Relaxed point defects in Cd2Si7AlPt5 (C2/c)

Each is one defect in a periodic cell, named by the atoms that it adds and removes. Nearby atoms may have rearranged, and its site needn't be the most stable one. Unless it was free, the lattice is the bulk crystal's, which may come from another functional.

One interstitial He atom (Al4Cd8HePt20Si28), relaxed in r2SCAN with the lattice free:
61
Lattice="2.9709 -15.0713 -0.0043 2.8476 15.051 5.8307 -2.853 -15.0447 5.8071" pbc="T T T"
Si 2.979 -11.777 1.469
Al 2.939 -9.004 1.467
Si 0.026 -6.105 1.473
Si 0.014 -3.263 1.453
Cd 0.024 -0.04 1.494
Pt 1.507 -19.739 2.881
Pt 1.53 -13.047 2.918
Pt 1.487 -7.542 2.915
Pt 1.45 -2.057 2.945
Pt 1.469 4.665 2.954
Si 2.881 3.199 4.344
Si 0.085 -21.159 4.375
Si 0.078 -18.327 4.356
Cd 0.067 -15.067 4.381
Cd 2.967 -15.076 4.37
Si 0.052 -11.84 4.356
Si 2.955 -11.803 4.384
Si 2.951 -8.97 4.362
Si 0.03 -8.932 4.378
Al 0.03 -6.085 4.363
Si 2.937 -6.123 4.386
Si 0.018 -3.32 4.389
Si 2.93 -3.284 4.373
Cd 2.89 -0.034 4.365
Si 2.89 6.1 4.397
Pt 1.541 -22.596 5.821
Pt 1.545 -17.112 5.809
Pt -1.396 -13.029 5.838
Pt 1.46 -10.387 5.791
Pt 4.387 -2.041 5.818
He 4.356 1.665 5.837
Pt 1.414 2.024 5.848
Pt 4.315 4.623 5.803
Pt 1.431 7.517 5.837
Pt -1.343 -19.72 5.855
Pt 1.515 -4.687 5.868
Si 0.086 -21.185 7.266
Si 0.078 -18.285 7.294
Cd 0.067 -15.08 7.264
Si 0.05 -11.792 7.288
Si 2.955 -11.759 7.267
Si 0.034 -8.955 7.272
Al 2.943 -8.991 7.295
Si 0.023 -6.106 7.295
Si 2.943 -6.145 7.281
Si 0.017 -3.276 7.276
Si 2.929 -3.235 7.298
Cd -0.005 -0.018 7.286
Cd 2.89 -0.048 7.305
Si 2.883 3.24 7.32
Si 2.893 6.076 7.277
Pt 1.503 -19.742 8.706
Pt 1.525 -13.043 8.695
Pt 1.486 -7.539 8.745
Pt 1.445 -2.053 8.758
Pt 1.468 4.664 8.773
Si 2.974 -11.816 10.182
Si 2.944 -8.981 10.188
Al 0.03 -6.08 10.186
Si 0.006 -3.306 10.208
Cd 0.02 -0.017 10.166
